Relaxed structures from a DFT study of cyclo[C(CH3)(SiH3)CHCHCHCH] adsorbed on Sc/Si-terminated ScSi(010) (axes c < a < b)

They can include metastable forms and reference structures, such as a clean host or a free molecule. Learned potentials proposed many of the starting structures, and made any amorphous part.

A slab (C6H10Sc32Si33), relaxed in rev-vdW-DF2 with the first 32 atoms held:
81
Lattice="10.8048 0 0 -0.896 10.7675 0 0 0 25" pbc="T T F"
Sc 0.619 0.673 6
Sc 6.022 0.673 6
Sc 3.096 3.365 6
Sc 8.499 3.365 6
Sc 0.171 6.057 6
Sc 5.574 6.057 6
Sc 2.648 8.749 6
Sc 8.051 8.749 6
Si 3.321 0.673 6.562
Si 8.723 0.673 6.562
Si 0.395 3.365 6.562
Si 5.798 3.365 6.562
Si 2.873 6.057 6.562
Si 8.275 6.057 6.562
Si -0.053 8.749 6.562
Si 5.35 8.749 6.562
Si 4.559 2.019 8.182
Si 9.961 2.019 8.182
Si 1.634 4.711 8.182
Si 7.036 4.711 8.182
Si 4.111 7.403 8.182
Si 9.514 7.403 8.182
Si 1.186 10.095 8.182
Si 6.588 10.095 8.182
Sc 1.858 2.019 8.744
Sc 7.26 2.019 8.744
Sc 4.335 4.711 8.744
Sc 9.738 4.711 8.744
Sc 1.41 7.403 8.744
Sc 6.812 7.403 8.744
Sc 3.887 10.095 8.744
Sc 9.289 10.095 8.744
Sc 4.555 2.022 10.941
Sc 9.958 2.013 10.94
Sc 1.627 4.717 10.928
Sc 7.03 4.705 10.949
Sc 4.117 7.407 10.94
Sc 9.519 7.398 10.93
Sc 1.191 10.102 10.949
Sc 6.597 10.086 10.934
Si 1.849 2.023 11.509
Si 7.267 2.017 11.494
Si 4.33 4.72 11.509
Si 9.726 4.699 11.496
Si 1.421 7.415 11.496
Si 6.811 7.395 11.505
Si 3.89 10.088 11.494
Si 9.297 10.097 11.505
Si 6.031 0.665 13.064
Si 3.071 3.388 13.132
Si 8.081 8.721 13.109
Si 0.614 0.673 13.169
Si 8.493 3.352 13.157
Si 0.17 6.058 13.152
Si 5.573 6.062 13.169
Si 2.661 8.755 13.157
Sc 0.382 3.372 13.581
Sc 8.282 6.038 13.585
Sc 2.865 6.07 13.581
Sc -0.033 8.743 13.585
Sc 8.688 0.642 13.668
Sc 3.396 0.739 13.671
Sc 5.738 3.284 13.671
Sc 5.377 8.786 13.669
H 3.611 0.575 15.641
H 5.917 3.085 15.642
Si 4.789 1.807 15.766
H 6.515 8.336 15.94
H 8.337 10.319 15.938
C 6.269 9.4 16.053
C 7.256 10.474 16.052
C 7.519 0.884 16.37
C 5.043 9.932 16.371
H 7.995 1.851 16.535
H 4.12 9.376 16.538
C 6.076 0.624 16.68
H 4.038 2.496 16.879
C 5.842 0.841 18.21
H 4.807 0.585 18.477
H 6.01 1.894 18.476
H 6.528 0.21 18.797

A slab (C6H10Sc32Si33), relaxed in rev-vdW-DF2 with the first 32 atoms held:
81
Lattice="10.8048 0 0 -0.896 10.7675 0 0 0 25" pbc="T T F"
Sc 0.619 0.673 6
Sc 6.022 0.673 6
Sc 3.096 3.365 6
Sc 8.499 3.365 6
Sc 0.171 6.057 6
Sc 5.574 6.057 6
Sc 2.648 8.749 6
Sc 8.051 8.749 6
Si 3.321 0.673 6.562
Si 8.723 0.673 6.562
Si 0.395 3.365 6.562
Si 5.798 3.365 6.562
Si 2.873 6.057 6.562
Si 8.275 6.057 6.562
Si -0.053 8.749 6.562
Si 5.35 8.749 6.562
Si 4.559 2.019 8.182
Si 9.961 2.019 8.182
Si 1.634 4.711 8.182
Si 7.036 4.711 8.182
Si 4.111 7.403 8.182
Si 9.514 7.403 8.182
Si 1.186 10.095 8.182
Si 6.588 10.095 8.182
Sc 1.858 2.019 8.744
Sc 7.26 2.019 8.744
Sc 4.335 4.711 8.744
Sc 9.738 4.711 8.744
Sc 1.41 7.403 8.744
Sc 6.812 7.403 8.744
Sc 3.887 10.095 8.744
Sc 9.289 10.095 8.744
Sc 4.553 2.012 10.949
Sc 9.952 2.027 10.934
Sc 1.628 4.706 10.94
Sc 7.031 4.716 10.929
Sc 4.118 7.396 10.928
Sc 9.52 7.408 10.949
Sc 1.189 10.091 10.94
Sc 6.591 10.101 10.939
Si 1.854 2.025 11.494
Si 7.252 2.017 11.505
Si 4.324 4.699 11.496
Si 9.738 4.718 11.505
Si 1.415 7.393 11.509
Si 6.823 7.414 11.495
Si 3.896 10.09 11.508
Si 9.283 10.097 11.493
Si 0.609 0.681 13.064
Si 8.468 3.392 13.108
Si 2.674 8.725 13.132
Si 6.025 0.673 13.168
Si 3.083 3.358 13.157
Si 0.171 6.051 13.169
Si 5.574 6.056 13.152
Si 8.056 8.761 13.156
Sc 5.778 3.371 13.584
Sc 2.88 6.043 13.581
Sc 8.267 6.076 13.584
Sc 5.363 8.742 13.581
Sc 3.244 0.607 13.671
Sc 8.756 0.703 13.667
Sc 0.367 3.326 13.67
Sc 0.006 8.829 13.672
H 3.019 0.778 15.638
H -0.169 9.023 15.643
Si 0.953 10.308 15.765
H 8.201 1.784 15.94
H 10.02 3.772 15.941
C 9.283 1.632 16.051
C 10.268 2.709 16.053
C 9.92 0.456 16.365
C 0.69 2.179 16.37
H 1.612 2.737 16.536
H 8.55 10.255 16.53
C 0.556 0.719 16.677
H 1.706 9.624 16.88
C 0.788 0.504 18.207
H 1.822 0.763 18.476
H -0.274 10.219 18.474
H 0.098 1.134 18.792

A slab (C6H10Sc32Si33), relaxed in rev-vdW-DF2 with the first 32 atoms held:
81
Lattice="10.8048 0 0 -0.896 10.7675 0 0 0 25" pbc="T T F"
Sc 0.619 0.673 6
Sc 6.022 0.673 6
Sc 3.096 3.365 6
Sc 8.499 3.365 6
Sc 0.171 6.057 6
Sc 5.574 6.057 6
Sc 2.648 8.749 6
Sc 8.051 8.749 6
Si 3.321 0.673 6.562
Si 8.723 0.673 6.562
Si 0.395 3.365 6.562
Si 5.798 3.365 6.562
Si 2.873 6.057 6.562
Si 8.275 6.057 6.562
Si -0.053 8.749 6.562
Si 5.35 8.749 6.562
Si 4.559 2.019 8.182
Si 9.961 2.019 8.182
Si 1.634 4.711 8.182
Si 7.036 4.711 8.182
Si 4.111 7.403 8.182
Si 9.514 7.403 8.182
Si 1.186 10.095 8.182
Si 6.588 10.095 8.182
Sc 1.858 2.019 8.744
Sc 7.26 2.019 8.744
Sc 4.335 4.711 8.744
Sc 9.738 4.711 8.744
Sc 1.41 7.403 8.744
Sc 6.812 7.403 8.744
Sc 3.887 10.095 8.744
Sc 9.289 10.095 8.744
Sc 4.547 2.009 10.94
Sc 9.961 2.029 10.937
Sc 1.639 4.715 10.939
Sc 7.046 4.712 10.937
Sc 4.125 7.397 10.933
Sc 9.518 7.407 10.939
Sc 1.18 10.108 10.933
Sc 6.58 10.081 10.941
Si 1.847 2.033 11.516
Si 7.253 2.011 11.494
Si 4.339 4.707 11.508
Si 9.745 4.719 11.491
Si 1.419 7.413 11.461
Si 6.828 7.392 11.516
Si 3.885 10.092 11.485
Si 9.285 10.098 11.509
Si 0.615 0.69 13.149
Si 8.514 3.381 13.097
Si 0.199 6.086 13.086
Si 5.591 6.053 13.149
Si 2.649 8.749 13.144
Si 5.989 0.637 13.161
Si 3.077 3.373 13.17
Si 8.061 8.729 13.17
Sc 3.317 0.667 13.58
Sc 8.695 0.698 13.622
Sc 5.825 3.34 13.622
Sc 2.876 6.075 13.564
Sc 5.344 8.745 13.58
Sc -0.034 8.754 13.564
Sc 0.336 3.402 13.7
Sc 8.318 6 13.701
H 8.613 1.027 15.543
H 6.161 3.288 15.543
Si 7.426 2.2 15.635
H 0.876 4.831 16.042
H 9.709 6.651 16.041
C -0.19 4.588 16.078
C 9.551 5.57 16.078
C 10.067 3.333 16.259
C 8.344 4.924 16.259
H -0.176 2.419 16.468
H 7.388 5.41 16.469
C 8.59 3.462 16.552
H 6.694 1.406 16.693
C 8.379 3.233 18.083
H 8.636 2.2 18.359
H 7.328 3.406 18.359
H 9.015 3.923 18.661

A slab (C6H10Sc32Si33), relaxed in rev-vdW-DF2 with the first 32 atoms held:
81
Lattice="10.8048 0 0 -0.896 10.7675 0 0 0 25" pbc="T T F"
Sc 0.619 0.673 6
Sc 6.022 0.673 6
Sc 3.096 3.365 6
Sc 8.499 3.365 6
Sc 0.171 6.057 6
Sc 5.574 6.057 6
Sc 2.648 8.749 6
Sc 8.051 8.749 6
Si 3.321 0.673 6.562
Si 8.723 0.673 6.562
Si 0.395 3.365 6.562
Si 5.798 3.365 6.562
Si 2.873 6.057 6.562
Si 8.275 6.057 6.562
Si -0.053 8.749 6.562
Si 5.35 8.749 6.562
Si 4.559 2.019 8.182
Si 9.961 2.019 8.182
Si 1.634 4.711 8.182
Si 7.036 4.711 8.182
Si 4.111 7.403 8.182
Si 9.514 7.403 8.182
Si 1.186 10.095 8.182
Si 6.588 10.095 8.182
Sc 1.858 2.019 8.744
Sc 7.26 2.019 8.744
Sc 4.335 4.711 8.744
Sc 9.738 4.711 8.744
Sc 1.41 7.403 8.744
Sc 6.812 7.403 8.744
Sc 3.887 10.095 8.744
Sc 9.289 10.095 8.744
Sc 4.561 2.021 10.94
Sc 9.972 2.011 10.933
Sc 1.622 4.694 10.941
Sc 7.027 4.721 10.933
Sc 4.108 7.41 10.936
Sc 9.498 7.39 10.941
Sc 1.192 10.093 10.936
Sc 6.589 10.096 10.94
Si 1.87 2.006 11.516
Si 7.266 2.025 11.463
Si 4.328 4.71 11.508
Si 9.732 4.705 11.485
Si 1.399 7.391 11.493
Si 6.798 7.414 11.516
Si 3.891 10.1 11.491
Si 9.289 10.088 11.508
Si 0.633 0.667 13.149
Si 6.044 0.698 13.092
Si 8.497 3.363 13.145
Si 5.566 6.07 13.149
Si 2.658 8.76 13.095
Si 3.104 3.341 13.17
Si 0.135 6.018 13.161
Si 8.026 8.754 13.17
Sc 8.723 0.689 13.565
Sc 0.387 3.359 13.58
Sc 5.813 3.367 13.565
Sc 8.269 6.048 13.58
Sc 2.842 6.077 13.619
Sc -0.03 8.721 13.62
Sc 3.356 0.61 13.7
Sc 5.283 8.78 13.701
H 2.736 6.38 15.542
H 0.274 8.631 15.544
Si 1.543 7.547 15.632
H 4.699 1.234 16.044
H 5.782 10.19 16.046
C 4.546 0.152 16.082
C 4.718 9.941 16.084
C 4.176 8.686 16.273
C 2.446 10.27 16.27
H 4.74 7.773 16.478
H 1.487 10.751 16.473
C 2.699 8.809 16.559
H 0.811 6.746 16.683
C 2.477 8.57 18.088
H 2.735 7.536 18.358
H 1.423 8.737 18.355
H 3.105 9.258 18.677

A slab (C6H10Sc32Si33), relaxed in rev-vdW-DF2 with the first 32 atoms held:
81
Lattice="10.8048 0 0 -0.896 10.7675 0 0 0 25" pbc="T T F"
Sc 0.619 0.673 6
Sc 6.022 0.673 6
Sc 3.096 3.365 6
Sc 8.499 3.365 6
Sc 0.171 6.057 6
Sc 5.574 6.057 6
Sc 2.648 8.749 6
Sc 8.051 8.749 6
Si 3.321 0.673 6.562
Si 8.723 0.673 6.562
Si 0.395 3.365 6.562
Si 5.798 3.365 6.562
Si 2.873 6.057 6.562
Si 8.275 6.057 6.562
Si -0.053 8.749 6.562
Si 5.35 8.749 6.562
Si 4.559 2.019 8.182
Si 9.961 2.019 8.182
Si 1.634 4.711 8.182
Si 7.036 4.711 8.182
Si 4.111 7.403 8.182
Si 9.514 7.403 8.182
Si 1.186 10.095 8.182
Si 6.588 10.095 8.182
Sc 1.858 2.019 8.744
Sc 7.26 2.019 8.744
Sc 4.335 4.711 8.744
Sc 9.738 4.711 8.744
Sc 1.41 7.403 8.744
Sc 6.812 7.403 8.744
Sc 3.887 10.095 8.744
Sc 9.289 10.095 8.744
Sc 4.553 2.023 10.924
Sc 1.638 4.701 10.931
Sc 4.121 7.409 10.945
Sc 9.527 7.395 10.926
Sc 1.181 10.086 10.938
Sc 6.574 10.112 10.934
Sc 9.948 2.016 10.953
Sc 7.046 4.719 10.955
Si 1.84 2.002 11.496
Si 7.264 2.034 11.527
Si 4.348 4.722 11.504
Si 9.735 4.696 11.521
Si 1.428 7.394 11.508
Si 6.807 7.401 11.487
Si 3.877 10.091 11.492
Si 9.294 10.111 11.503
Si 8.071 8.745 13.01
Si 5.961 0.696 13.077
Si 0.185 6.035 13.134
Si 0.594 0.667 13.159
Si 3.092 3.364 13.155
Si 8.498 3.365 13.185
Si 5.578 6.081 13.156
Si 2.673 8.747 13.164
Sc 3.287 0.669 13.581
Sc 0.402 3.342 13.597
Sc 5.789 3.375 13.598
Sc 2.887 6.054 13.593
Sc -0.106 8.691 13.647
Sc 8.308 6.167 13.706
Sc 5.461 8.831 13.701
Sc 8.605 0.53 13.901
H 7.705 6.939 15.453
H -0.388 8.903 15.57
Si 8.976 8.02 15.696
C 6.578 9.894 15.689
C 7.308 0.554 15.982
H 6.358 1.08 16.02
H 5.708 9.25 15.965
C 9.532 0.081 16.299
C 8.566 1.095 16.322
C 7.916 9.5 16.372
H 8.755 2.154 16.505
H 10.575 0.208 16.583
H 9.496 7.282 16.909
C 7.625 9.177 17.873
H 7.058 8.236 17.961
H 7.034 9.992 18.321
H 8.559 9.063 18.444
